Relaxed crystal structures

LaAlGe (I41md), relaxed in PBE:
{"group": "I4_1md", "cell": {"a": 4.373, "c": 14.853}, "sites": [["La", "4a", 0, 0, 0], ["Al", "4a", 0, 0, 0.4164], ["Ge", "4a", 0, 0, 0.5834]]}

TaIrGe (F-43m), relaxed in PBE:
{"group": "F-43m", "cell": {"a": 6.022}, "sites": [["Ta", "4a", 0, 0, 0], ["Ir", "4c", 0.25, 0.25, 0.25], ["Ge", "4b", 0.5, 0.5, 0.5]]}

TaOsGe (F-43m), relaxed in r2SCAN:
{"group": "F-43m", "cell": {"a": 6.003}, "sites": [["Ta", "4a", 0, 0, 0], ["Os", "4c", 0.25, 0.25, 0.25], ["Ge", "4b", 0.5, 0.5, 0.5]]}

LaIrGe (P-6m2), relaxed in r2SCAN:
{"group": "P-6m2", "cell": {"a": 4.266, "c": 4.304}, "sites": [["La", "1a", 0, 0, 0], ["Ir", "1d", "1/3", "2/3", 0.5], ["Ge", "1f", "2/3", "1/3", 0.5]]}

LiAuGe (F-43m), relaxed in PBE:
{"group": "F-43m", "cell": {"a": 6.083}, "sites": [["Li", "4a", 0, 0, 0], ["Au", "4c", 0.25, 0.25, 0.25], ["Ge", "4b", 0.5, 0.5, 0.5]]}

MgPtGe (F-43m), relaxed in PBE:
{"group": "F-43m", "cell": {"a": 6.105}, "sites": [["Mg", "4a", 0, 0, 0], ["Pt", "4c", 0.25, 0.25, 0.25], ["Ge", "4b", 0.5, 0.5, 0.5]]}

MgAuGe (F-43m), relaxed in PBE:
{"group": "F-43m", "cell": {"a": 6.272}, "sites": [["Mg", "4a", 0, 0, 0], ["Au", "4c", 0.25, 0.25, 0.25], ["Ge", "4b", 0.5, 0.5, 0.5]]}

PtCdGe (F-43m), relaxed in r2SCAN:
{"group": "F-43m", "cell": {"a": 6.194}, "sites": [["Cd", "4a", 0, 0, 0], ["Pt", "4c", 0.25, 0.25, 0.25], ["Ge", "4b", 0.5, 0.5, 0.5]]}
